Relaxed surfaces of Hg2ZnTe3 (Cc)

Miller indices refer to the conventional cell with roughly a = 7.9 Å, b = 13.8 Å, c = 7.9 Å, beta = 109.3°. A slab's termination, or an adsorbate's site, needn't be the most stable one. Unless it was free, the lattice is the bulk crystal's, which may come from another functional.

A (010) slab (8 Hg, 12 Te and 4 Zn atoms), relaxed in r2SCAN+rVV10 with the first 8 atoms held:
24
Lattice="7.7074 0 0 2.5471 7.279 0 0 0 25.5592" pbc="T T F"
Te 6.495 4.488 11.597
Te 1.263 1.024 11.736
Zn 1.276 3.641 11.676
Hg 6.399 7.274 11.725
Te 2.489 4.517 13.823
Hg 5.134 3.656 13.88
Hg 0.007 0.017 14.013
Te 5.07 0.877 14.07
Te 1.173 0.841 6.774
Te 6.19 4.407 7.078
Hg 6.078 7.077 7.749
Hg 8.662 3.402 7.794
Hg 0.167 0.084 9.263
Zn 5.203 3.701 9.392
Te 5.211 1.061 9.502
Te 2.683 4.531 9.622
Te 6.458 4.699 16.133
Zn 3.933 0.044 16.329
Te 1.414 0.888 16.307
Hg 1.413 3.746 16.345
Hg 4.796 3.404 17.92
Zn 9.964 7.039 17.873
Te 5.123 0.738 18.556
Te 2.47 4.633 18.777

A (010) slab (8 Hg, 12 Te and 4 Zn atoms), relaxed in r2SCAN+rVV10:
24
Lattice="7.7074 0 0 2.5471 7.279 0 0 0 25.6526" pbc="T T F"
Te 5.257 0.861 6.76
Te 2.518 4.663 6.857
Hg 4.855 3.434 7.734
Zn 9.97 7.092 7.709
Hg 3.94 0.064 9.068
Hg 1.41 3.746 9.238
Te 1.282 0.919 9.413
Te 6.445 4.588 9.675
Te 5.158 1.072 11.528
Te 2.682 4.505 11.712
Zn 5.189 3.679 11.848
Hg 0.045 0.038 11.875
Hg 3.899 0.038 13.778
Zn 1.335 3.679 13.805
Te 6.535 4.505 13.94
Te 1.304 1.072 14.124
Te 2.592 4.588 15.977
Te 5.135 0.919 16.24
Hg 5.264 3.746 16.414
Hg 0.086 0.064 16.585
Hg 8.709 3.434 17.919
Zn 6.117 7.092 17.943
Te 6.372 4.663 18.795
Te 1.404 0.861 18.893

A (101) slab (20 Hg, 30 Te and 10 Zn atoms), relaxed in r2SCAN+rVV10 with the first 12 atoms held:
60
Lattice="12.5753 0 0 0 13.3867 0 0 0 23.3872" pbc="T T F"
Te 11.053 7.829 11.591
Te 4.765 12.251 11.591
Hg 3.138 1.125 11.698
Zn 9.433 1.076 11.696
Te 10.929 3.223 11.684
Te 4.642 3.47 11.684
Zn 3.145 5.617 11.696
Hg 9.426 5.569 11.698
Hg 3.158 9.974 11.686
Hg 9.445 10.107 11.686
Te 4.749 7.69 11.796
Te 11.037 12.39 11.796
Te 4.746 3.208 6.847
Te 11.033 3.485 6.847
Te 4.839 7.812 6.781
Te 11.127 12.268 6.781
Te 11.204 7.665 7.105
Te 4.916 12.415 7.105
Hg 9.813 1.144 7.669
Hg 3.525 5.549 7.669
Hg 9.85 9.997 7.706
Hg 3.562 10.083 7.706
Zn 3.569 1.118 7.773
Zn 9.856 5.576 7.773
Hg 6.159 3.277 9.261
Hg 12.447 3.417 9.261
Hg 6.104 7.809 9.274
Hg 12.392 12.271 9.274
Te 1.557 1.135 9.354
Te 7.844 5.558 9.354
Zn 12.524 7.766 9.361
Te 1.43 9.94 9.448
Te 7.718 10.14 9.448
Zn 6.236 12.314 9.361
Te 7.839 1.012 9.596
Te 1.551 5.682 9.596
Te 7.866 1.114 13.807
Te 1.578 5.579 13.807
Te 7.711 9.948 13.916
Te 1.423 10.132 13.916
Te 1.527 1.036 14.018
Te 7.814 5.657 14.018
Zn 6.231 7.775 14.049
Zn 12.518 12.306 14.049
Hg 6.148 3.341 14.108
Hg 12.436 3.352 14.108
Hg 12.403 7.79 14.109
Hg 6.115 12.29 14.109
Zn 3.494 1.084 15.671
Hg 9.899 1.163 15.666
Hg 3.612 5.531 15.666
Zn 9.782 5.609 15.671
Hg 9.832 10.008 15.665
Hg 3.545 10.072 15.665
Te 4.983 7.823 16.353
Te 11.271 12.257 16.353
Te 4.747 3.167 16.526
Te 11.035 3.527 16.526
Te 11.047 7.674 16.537
Te 4.759 12.406 16.537

A (13-3) slab (20 Hg, 30 Te and 10 Zn atoms), relaxed in r2SCAN+rVV10 with the first 12 atoms held:
60
Lattice="13.3646 0 0 4.4567 12.6198 0 0 0 23.4184" pbc="T T F"
Te 14.965 11.842 11.583
Hg 3.894 0.841 11.678
Zn 8.389 0.759 11.734
Hg 12.822 0.779 11.723
Te 15.083 5.365 11.701
Te 6.238 5.579 11.743
Te 10.487 5.615 11.712
Hg 3.904 7.102 11.714
Zn 8.35 7.125 11.695
Hg 12.871 7.057 11.744
Te 10.674 11.917 11.723
Te 6.157 11.75 11.835
Te 6.268 5.506 6.894
Te 10.468 5.518 6.859
Te 6.275 11.792 6.917
Te 10.405 11.805 6.886
Te 15.07 11.568 7.031
Te 15.046 5.231 7.073
Hg 8.322 0.302 7.745
Zn 3.883 0.457 7.749
Hg 3.919 6.693 7.746
Hg 12.845 0.398 7.756
Zn 8.372 6.715 7.752
Hg 12.811 6.697 7.754
Hg 6.188 4.089 9.302
Hg 10.539 4.121 9.271
Zn 15.033 10.346 9.343
Hg 6.181 10.388 9.324
Hg 10.56 10.402 9.302
Te 3.845 2.448 9.37
Zn 1.699 3.998 9.381
Te 12.884 2.527 9.495
Te 8.377 8.586 9.509
Te 3.815 8.828 9.483
Te 12.903 8.812 9.512
Te 8.375 2.329 9.615
Te 8.31 8.754 13.784
Te 8.411 2.265 13.913
Te 3.84 2.541 13.937
Te 12.905 2.482 13.959
Zn 1.669 4.025 14.024
Te 3.977 8.822 13.959
Hg 10.585 4.106 14.137
Te 12.854 8.65 14.064
Zn 6.168 10.273 14.066
Hg 10.613 10.387 14.144
Hg 15.038 10.485 14.096
Hg 6.22 4.067 14.182
Hg 12.861 0.346 15.707
Hg 3.933 0.399 15.656
Zn 8.379 0.398 15.676
Zn 12.828 6.644 15.657
Hg 3.918 6.679 15.697
Hg 8.406 6.779 15.693
Te 14.945 5.328 16.289
Te 6.195 11.504 16.372
Te 10.725 11.823 16.542
Te 14.941 11.826 16.549
Te 6.191 5.411 16.628
Te 10.703 5.502 16.557

A (33-1) slab (20 Hg, 30 Te and 10 Zn atoms), relaxed in r2SCAN+rVV10 with the first 12 atoms held:
60
Lattice="7.7246 0 0 0.0373 21.8247 0 0 0 23.3749" pbc="T T F"
Te 6.654 2.615 11.649
Te 6.858 13.685 11.605
Te 4.254 17.323 11.585
Hg 1.599 18.175 11.634
Zn 4.233 3.624 11.7
Hg 1.696 7.263 11.7
Hg 6.791 10.901 11.692
Hg 4.206 14.539 11.683
Te 1.519 20.955 11.667
Zn 6.771 21.812 11.661
Te 4.29 6.252 11.767
Te 1.714 10.042 11.79
Te 6.857 2.821 6.793
Te 4.104 6.567 6.845
Te 1.776 20.984 6.809
Te 1.538 9.948 6.886
Te 4.455 17.453 7.029
Te 7.013 13.575 7.058
Hg 7.061 0.219 7.692
Hg 4.496 3.962 7.665
Zn 1.874 7.523 7.704
Hg 4.637 14.795 7.738
Hg 1.95 18.381 7.732
Zn 7.124 11.095 7.752
Hg 2.736 10.859 9.233
Hg 0.249 3.522 9.26
Hg 5.351 7.208 9.274
Zn 0.262 14.476 9.315
Zn 5.463 18.13 9.345
Hg 2.87 21.723 9.262
Te 0.336 6.363 9.386
Te 5.449 10.03 9.367
Te 2.758 13.668 9.426
Te 0.185 17.124 9.427
Te 2.947 2.726 9.579
Te 5.537 20.775 9.568
Te 2.909 2.746 13.817
Te 5.55 20.923 13.816
Te 0.152 6.34 13.892
Te 5.315 9.859 13.865
Zn 5.396 7.215 14.022
Te 2.948 13.503 13.985
Te 0.4 17.258 14.013
Hg 0.169 3.5 14.072
Zn 2.877 10.856 14.058
Hg 0.267 14.433 14.13
Hg 5.423 18.116 14.078
Hg 2.846 21.754 14.076
Hg 1.956 7.527 15.586
Hg 7.028 11.125 15.61
Zn 4.488 14.744 15.624
Zn 2.041 18.35 15.646
Hg 7.215 0.139 15.715
Hg 4.618 3.858 15.668
Te 4.409 6.53 16.347
Te 1.789 10.185 16.337
Te 4.208 17.185 16.413
Te 6.684 13.729 16.495
Te 1.89 20.769 16.512
Te 6.965 2.741 16.602

A (22-1) slab (16 Hg, 24 Te and 8 Zn atoms), relaxed in r2SCAN+rVV10 with the first 18 atoms held:
48
Lattice="7.7246 0 0 1.308 14.7259 0 0 0 27.0116" pbc="T T F"
Zn 4.233 2.99 11.144
Te 4.29 5.578 11.608
Hg 1.696 6.587 11.694
Te 1.714 9.321 12.203
Hg 6.791 10.185 12.236
Te 6.858 12.95 12.571
Hg 4.206 13.782 12.777
Te 2.946 1.823 13.102
Hg 0.291 2.658 13.279
Te 7.936 5.401 13.732
Zn 5.463 6.248 13.856
Te 5.383 8.848 14.242
Zn 2.963 9.838 14.445
Te 3.02 12.425 14.909
Hg 8.15 13.434 14.995
Te 6.86 1.443 15.505
Hg 4.212 2.307 15.537
Te 4.279 5.072 15.873
Te 3.911 6.24 6.711
Te 1.519 9.947 7.391
Zn 1.932 7.41 7.72
Te 7.003 13.461 8.121
Zn 7.111 10.906 8.466
Te 3.316 2.633 8.678
Hg 5.133 6.62 9.049
Hg 4.667 14.636 9.027
Te 7.981 6.133 9.293
Hg 0.845 3.435 9.456
Te 5.499 9.469 9.846
Hg 2.871 10.425 9.76
Zn 8.027 14.061 10.435
Te 2.779 13.19 10.45
Te 6.679 1.957 10.927
Hg 1.502 5.737 16.199
Te 1.641 8.627 16.4
Hg 6.614 9.328 16.731
Te 6.607 12.215 17.045
Zn 4.079 12.994 17.248
Te 2.531 0.949 17.401
Zn 7.838 2.163 17.866
Hg 5.914 5.893 17.938
Hg 3.324 9.459 18.377
Te 0.569 4.609 18.562
Hg 8.472 13.026 18.87
Hg 4.599 1.05 19.028
Te 5.702 8.33 19.2
Te 3.196 12.017 19.512
Te 6.991 0.894 20.079

A (22-1) slab (16 Hg, 24 Te and 8 Zn atoms), relaxed in r2SCAN+rVV10 with the first 17 atoms held:
48
Lattice="7.7246 0 0 1.308 14.7259 0 0 0 26.9556" pbc="T T F"
Te 6.796 2.853 11.329
Hg 4.141 3.688 11.507
Te 4.061 6.431 11.96
Zn 1.587 7.279 12.084
Te 1.508 9.878 12.47
Zn 6.812 10.868 12.673
Te 6.869 13.456 13.137
Hg 4.275 14.465 13.223
Te 2.985 2.473 13.732
Hg 0.337 3.337 13.765
Te 8.129 6.102 14.1
Hg 5.477 6.934 14.306
Te 5.525 9.701 14.631
Hg 2.87 10.536 14.808
Te 2.79 13.279 15.261
Zn 8.041 14.127 15.385
Te 6.654 2 15.771
Te 7.058 3.085 6.947
Te 4.317 7.376 7.192
Hg 5.112 4.805 7.346
Te 1.669 10.725 7.733
Hg 1.844 8.033 8.309
Te 6.771 14.438 8.292
Hg 7.039 11.761 8.792
Te 2.935 3.132 9.047
Zn 0.383 3.737 9.169
Zn 3.28 0.595 9.311
Hg 5.494 7.511 9.711
Te 8.086 6.404 9.911
Hg 2.829 11.184 10.216
Te 5.495 10.256 10.506
Hg 6.606 0.112 10.811
Te 2.942 13.963 10.786
Zn 4.156 2.892 16.063
Te 4.232 5.554 16.451
Hg 1.536 6.487 16.655
Te 1.707 9.32 17.086
Hg 6.667 10.084 17.143
Te 6.599 12.986 17.292
Hg 0.582 3.06 17.705
Hg 3.843 14.149 17.704
Zn 5.778 6.552 18.233
Te 3.089 2.029 18.311
Zn 3.436 10.113 18.807
Hg 8.647 12.794 18.922
Te 7.996 5.487 18.963
Te 5.572 8.851 19.414
Te 3.276 12.417 20.024

A (001) slab (16 Hg, 24 Te and 8 Zn atoms), relaxed in r2SCAN+rVV10 with the first 18 atoms held:
48
Lattice="7.7246 0 0 -0.0256 13.3646 0 0 0 28.8107" pbc="T T F"
Te 4.696 1.695 11.625
Te 4.889 6.211 11.62
Te 0.821 8.377 11.625
Te 1.014 12.894 11.62
Te 1.051 3.821 11.778
Te 4.9 10.503 11.778
Hg 4.776 1.719 14.405
Zn 0.994 3.88 14.406
Hg 4.822 6.116 14.403
Hg 0.901 8.402 14.405
Zn 4.843 10.563 14.406
Hg 0.947 12.799 14.403
Te 7.431 1.766 15.258
Te 7.47 6.016 15.262
Te 3.556 8.448 15.258
Te 3.595 12.698 15.262
Te 3.414 3.929 15.415
Te 7.263 10.611 15.415
Hg 0.203 5.149 7.725
Te 5.837 3.527 7.842
Te 2.385 6.599 7.824
Zn 7.373 1.455 7.94
Te 6.437 12.457 7.86
Te 3.087 9.911 7.976
Hg 3.669 12.826 7.974
Te 2.229 1.784 8.079
Te 5.545 8.709 8.119
Hg 2.252 6.123 10.573
Zn 2.227 1.712 10.719
Hg 6.175 3.906 10.673
Zn 6.041 8.418 10.696
Hg 2.303 10.572 10.67
Hg 6.078 12.815 10.656
Hg 3.709 7.848 18.004
Zn 7.247 10.467 18.001
Hg 3.008 12.819 18.035
Hg 7.362 1.771 18.149
Zn 3.542 3.962 18.055
Hg 7.387 5.999 18.115
Te 6.063 12.684 18.993
Te 2.313 1.872 19.11
Te 6.181 8.376 19.135
Te 2.012 10.437 19.082
Te 5.904 3.891 19.21
Te 2.252 5.91 19.248
Zn 0.266 11.788 20.428
Hg 1.409 0.287 21.814
Hg 6.91 10.029 22.045

A (001) slab (16 Hg, 24 Te and 8 Zn atoms), relaxed in r2SCAN+rVV10 with the first 18 atoms held:
48
Lattice="7.7246 0 0 -0.0256 13.3646 0 0 0 28.8107" pbc="T T F"
Te 4.696 1.695 11.625
Te 4.889 6.211 11.62
Te 0.821 8.377 11.625
Te 1.014 12.894 11.62
Te 1.051 3.821 11.778
Te 4.9 10.503 11.778
Hg 4.776 1.719 14.405
Zn 0.994 3.88 14.406
Hg 4.822 6.116 14.403
Hg 0.901 8.402 14.405
Zn 4.843 10.563 14.406
Hg 0.947 12.799 14.403
Te 7.431 1.766 15.258
Te 7.47 6.016 15.262
Te 3.556 8.448 15.258
Te 3.595 12.698 15.262
Te 3.414 3.929 15.415
Te 7.263 10.611 15.415
Hg 0.277 5.082 7.708
Te 5.863 3.521 7.838
Te 2.444 6.551 7.819
Zn 7.403 1.446 7.945
Te 6.45 12.453 7.864
Te 3.077 9.943 7.972
Hg 3.666 12.802 7.976
Te 2.259 1.78 8.079
Te 5.532 8.724 8.115
Hg 2.252 6.123 10.566
Zn 2.227 1.712 10.716
Hg 6.175 3.907 10.666
Zn 6.038 8.419 10.691
Hg 2.302 10.575 10.671
Hg 6.075 12.816 10.652
Hg 3.722 7.858 18.005
Zn 7.26 10.467 18.001
Hg 3.018 12.818 18.041
Zn 3.562 3.977 18.058
Hg 7.415 6.007 18.119
Hg 7.375 1.771 18.153
Te 6.07 12.684 18.99
Te 2.325 1.878 19.099
Te 6.191 8.38 19.139
Te 2.022 10.437 19.085
Te 5.917 3.897 19.199
Te 2.266 5.92 19.255
Zn 0.267 11.782 20.432
Hg 1.417 0.301 21.778
Hg 6.92 10.022 22.054

A (010) slab (12 Hg, 18 Te and 6 Zn atoms), relaxed in r2SCAN+rVV10 with the first 12 atoms held:
36
Lattice="7.7074 0 0 2.5471 7.279 0 0 0 32.2526" pbc="T T F"
Te 2.489 4.517 13.823
Hg 5.134 3.656 13.88
Hg 0.007 0.017 14.013
Te 5.07 0.877 14.07
Zn 3.856 0.002 16.218
Hg 1.271 3.635 16.169
Te 6.39 4.664 16.158
Te 1.368 0.848 16.296
Te 5.222 0.848 18.29
Zn 0.002 0.002 18.369
Hg 5.125 3.635 18.418
Te 2.536 4.664 18.429
Te 1.159 0.831 6.701
Te 6.16 4.372 7.014
Hg 6.042 7.036 7.708
Hg 8.633 3.38 7.758
Hg 0.115 0.069 9.167
Zn 5.151 3.657 9.309
Te 5.163 1.024 9.47
Te 2.652 4.521 9.577
Te 6.466 4.442 11.508
Te 1.223 1.014 11.642
Zn 1.277 3.646 11.664
Hg 6.373 7.241 11.731
Te 1.165 0.847 20.592
Hg 6.381 7.263 20.566
Hg 8.969 3.659 20.723
Te 6.285 4.474 20.863
Te 5.122 1.023 22.86
Hg 0.07 0.078 23.119
Zn 5.14 3.637 23.121
Te 2.632 4.501 23.056
Zn 8.638 3.372 24.622
Hg 6.018 7.012 24.659
Te 6.351 4.352 25.327
Te 1.153 0.969 25.534

A (13-3) slab (32 Hg, 48 Te and 16 Zn atoms), relaxed in r2SCAN+rVV10 with the first 29 atoms held:
96
Lattice="13.3646 0 0 4.4567 12.6198 0 0 0 30.0978" pbc="T T F"
Te 6.238 5.579 11.743
Hg 12.871 7.057 11.744
Te 6.157 11.75 11.835
Te 8.291 8.686 13.809
Te 8.408 2.209 13.928
Te 3.813 2.459 13.939
Hg 10.593 3.946 13.941
Zn 1.675 3.969 13.921
Te 3.999 8.761 13.949
Hg 10.604 10.242 13.95
Hg 15.041 10.305 13.904
Te 12.928 2.423 13.97
Hg 6.196 3.901 13.971
Zn 6.171 10.223 13.961
Te 12.847 8.594 14.062
Te 14.98 5.53 16.036
Zn 8.365 0.813 16.148
Hg 8.366 7.149 16.131
Hg 12.886 0.745 16.197
Hg 3.918 0.79 16.167
Te 10.688 5.605 16.176
Hg 3.929 7.087 16.176
Zn 12.86 7.067 16.187
Te 6.19 11.673 16.154
Te 10.709 11.887 16.196
Te 14.959 11.923 16.165
Te 6.172 5.438 16.288
Te 8.305 2.374 18.262
Hg 1.691 3.993 18.357
Te 10.461 5.529 6.789
Te 10.416 11.81 6.808
Te 6.275 5.464 6.879
Te 6.282 11.745 6.918
Te 15.06 5.186 7.013
Te 15.051 11.544 6.96
Hg 8.324 0.293 7.73
Hg 12.834 0.342 7.722
Zn 3.891 0.425 7.726
Hg 12.828 6.645 7.712
Hg 3.923 6.652 7.726
Zn 8.364 6.697 7.736
Hg 10.533 4.099 9.171
Hg 10.566 10.341 9.172
Zn 1.705 3.922 9.299
Hg 6.185 4.102 9.321
Zn 15.028 10.308 9.259
Te 3.865 2.404 9.362
Te 12.869 2.489 9.449
Hg 6.181 10.383 9.354
Te 8.372 8.56 9.505
Te 3.816 8.798 9.45
Te 12.906 8.763 9.471
Te 8.372 2.316 9.603
Te 14.95 11.791 11.5
Te 15.067 5.299 11.614
Te 10.483 5.567 11.628
Te 10.719 11.847 11.617
Hg 3.961 0.805 11.687
Zn 8.398 0.755 11.727
Hg 12.782 0.78 11.701
Hg 3.855 7.094 11.698
Zn 8.372 7.111 11.704
Zn 6.167 3.916 18.416
Hg 10.661 3.912 18.405
Hg 10.647 10.177 18.426
Hg 15.068 10.227 18.404
Zn 6.165 10.264 18.373
Te 4.025 2.409 18.496
Te 12.876 8.454 18.451
Te 4.058 8.699 18.507
Te 8.267 8.702 18.497
Te 12.883 2.225 18.603
Te 6.127 11.878 20.482
Te 6.206 5.383 20.628
Te 10.705 5.579 20.676
Te 15.011 5.652 20.65
Te 15.141 11.945 20.655
Zn 12.887 0.754 20.828
Hg 8.384 1.01 20.758
Zn 12.831 7.127 20.774
Te 10.67 11.767 20.757
Hg 3.975 0.878 20.921
Hg 4.019 7.189 20.944
Hg 8.391 7.195 20.937
Hg 10.678 3.435 22.419
Hg 1.736 3.51 22.371
Zn 6.182 3.508 22.385
Zn 10.643 9.773 22.367
Hg 15.069 9.807 22.398
Hg 6.21 9.905 22.394
Te 12.745 8.445 23.023
Te 12.917 1.991 23.126
Te 8.287 2.301 23.239
Te 4.073 2.339 23.297
Te 8.513 8.661 23.305
Te 3.987 8.568 23.365

A (101) slab (32 Hg, 48 Te and 16 Zn atoms), relaxed in r2SCAN+rVV10 with the first 28 atoms held:
96
Lattice="12.5753 0 0 0 13.3867 0 0 0 30.0792" pbc="T T F"
Te 4.749 7.69 11.796
Te 11.037 12.39 11.796
Te 7.907 1.136 13.822
Te 1.62 5.558 13.822
Hg 0.012 3.28 13.917
Hg 6.3 3.413 13.917
Zn 6.288 7.769 13.926
Hg 12.568 7.818 13.929
Te 7.784 9.917 13.915
Te 1.497 10.163 13.915
Zn 0 12.311 13.926
Hg 6.28 12.262 13.929
Te 1.604 0.997 14.027
Te 7.891 5.696 14.027
Te 4.639 3.223 16.145
Te 10.927 3.47 16.145
Te 4.762 7.829 16.053
Hg 9.443 9.974 16.147
Hg 3.155 10.107 16.147
Te 11.05 12.251 16.053
Zn 3.143 1.076 16.157
Hg 9.423 1.125 16.159
Hg 3.135 5.569 16.159
Zn 9.43 5.617 16.157
Te 11.034 7.69 16.257
Te 4.746 12.39 16.257
Te 1.617 1.136 18.283
Te 7.905 5.558 18.283
Te 4.745 3.211 6.767
Te 11.033 3.482 6.767
Te 4.88 7.811 6.777
Te 11.167 12.269 6.777
Te 11.254 7.663 7.038
Te 4.966 12.417 7.038
Zn 3.613 1.107 7.733
Hg 9.845 1.144 7.66
Hg 3.557 5.549 7.66
Zn 9.901 5.586 7.733
Hg 9.894 9.983 7.68
Hg 3.606 10.097 7.68
Hg 6.239 3.294 9.119
Hg 12.527 3.399 9.119
Te 1.607 1.116 9.327
Te 7.895 5.577 9.327
Zn 0.001 7.762 9.29
Hg 6.096 7.803 9.294
Zn 6.288 12.318 9.29
Hg 12.384 12.277 9.294
Te 1.46 9.951 9.408
Te 7.747 10.129 9.408
Te 7.873 1.021 9.59
Te 1.586 5.673 9.59
Te 11.106 7.807 11.507
Te 4.818 12.273 11.507
Te 11.008 3.205 11.568
Te 4.721 3.488 11.568
Zn 9.454 1.11 11.714
Hg 3.163 1.165 11.695
Hg 9.45 5.528 11.695
Zn 3.166 5.583 11.714
Hg 3.158 10.019 11.656
Hg 9.446 10.061 11.656
Hg 6.297 3.24 18.408
Hg 0.01 3.453 18.408
Zn 0.015 7.781 18.385
Hg 6.307 7.881 18.387
Hg 0.02 12.199 18.387
Zn 6.303 12.299 18.385
Te 1.573 9.887 18.491
Te 7.861 10.193 18.491
Te 7.938 0.976 18.583
Te 1.65 5.717 18.583
Te 11.014 7.81 20.496
Te 4.727 12.27 20.496
Te 10.88 3.257 20.651
Te 4.593 3.437 20.651
Te 4.727 7.723 20.742
Te 11.015 12.357 20.742
Hg 2.964 1.101 20.779
Zn 9.413 1.075 20.825
Zn 3.125 5.618 20.825
Hg 9.251 5.592 20.779
Hg 3.068 10.022 20.949
Hg 9.356 10.058 20.949
Hg 0.439 3.32 22.391
Hg 6.727 3.373 22.391
Hg 0.459 7.835 22.367
Zn 6.686 7.781 22.406
Hg 6.747 12.245 22.367
Zn 0.399 12.3 22.406
Te 8.145 1.118 23.113
Te 1.857 5.575 23.113
Te 1.671 0.984 23.244
Te 7.959 5.71 23.244
Te 7.872 9.888 23.302
Te 1.585 10.193 23.302

A (33-1) slab (32 Hg, 48 Te and 16 Zn atoms), relaxed in r2SCAN+rVV10 with the first 30 atoms held:
96
Lattice="7.7246 0 0 0.0373 21.8247 0 0 0 30.0572" pbc="T T F"
Te 4.29 6.252 11.767
Te 1.714 10.042 11.79
Te 2.946 2.766 13.812
Te 5.587 20.953 13.832
Hg 0.291 3.619 13.861
Te 0.211 6.399 13.894
Zn 5.463 7.255 13.888
Te 5.383 9.883 13.877
Zn 2.963 10.892 13.928
Hg 0.425 14.531 13.928
Hg 5.52 18.17 13.919
Hg 2.935 21.807 13.91
Te 3.02 13.52 13.995
Te 0.444 17.311 14.017
Te 1.676 10.034 16.04
Hg 4.212 3.613 16.147
Te 4.279 6.397 16.06
Hg 1.627 7.251 16.137
Hg 6.745 10.887 16.089
Te 6.665 13.667 16.122
Zn 4.192 14.523 16.116
Te 4.112 17.151 16.104
Te 6.86 2.754 16.245
Zn 1.692 18.161 16.155
Te 1.749 20.788 16.222
Hg 6.879 21.799 16.155
Te 2.804 2.595 18.331
Te 3.008 13.665 18.287
Te 0.405 17.303 18.267
Hg 5.474 18.155 18.316
Te 6.851 2.825 6.719
Te 1.783 21.002 6.725
Te 4.13 6.61 6.841
Te 1.566 9.985 6.885
Te 4.492 17.466 6.948
Te 7.039 13.592 6.989
Hg 4.517 3.996 7.632
Hg 7.08 0.231 7.654
Zn 1.892 7.558 7.69
Zn 7.142 11.124 7.738
Hg 4.672 14.814 7.706
Hg 2 18.408 7.682
Hg 2.904 21.767 9.148
Hg 0.247 3.528 9.177
Zn 0.318 14.519 9.216
Zn 5.521 18.16 9.243
Te 0.331 6.374 9.34
Hg 5.334 7.236 9.3
Hg 2.729 10.874 9.264
Te 5.465 10.063 9.361
Te 2.804 13.695 9.409
Te 0.243 17.166 9.397
Te 2.951 2.76 9.537
Te 5.552 20.799 9.535
Te 6.912 13.745 11.508
Te 4.303 17.373 11.483
Te 6.665 2.634 11.571
Hg 1.626 18.229 11.648
Te 1.54 21.025 11.566
Zn 6.727 -0.002 11.656
Zn 4.225 3.606 11.687
Hg 1.667 7.237 11.654
Hg 6.78 10.956 11.687
Hg 4.226 14.574 11.689
Zn 2.944 21.78 18.338
Zn 0.367 3.603 18.399
Hg 5.601 7.223 18.396
Hg 2.997 10.846 18.371
Hg 0.334 14.497 18.398
Te 5.429 20.962 18.433
Te 0.499 6.236 18.549
Te 5.658 10.031 18.575
Te 6.789 2.733 20.523
Te 1.713 20.903 20.493
Te 4.068 6.326 20.607
Te 1.518 9.861 20.583
Hg 4.03 3.472 20.748
Te 6.831 13.501 20.717
Te 4.284 17.254 20.704
Hg 1.563 18.085 20.748
Zn 1.594 7.219 20.795
Zn 6.807 10.854 20.835
Hg 4.127 14.426 20.793
Hg 6.752 21.744 20.856
Hg 5.871 7.511 22.307
Hg 3.234 11.13 22.331
Zn 0.666 14.749 22.336
Zn 5.924 18.336 22.349
Hg 3.368 0.118 22.399
Hg 0.779 3.862 22.363
Te 0.593 6.518 23.103
Te 5.7 10.164 23.096
Te 0.379 17.192 23.114
Te 2.869 13.739 23.194
Te 3.123 2.722 23.289
Te 5.75 20.743 23.256
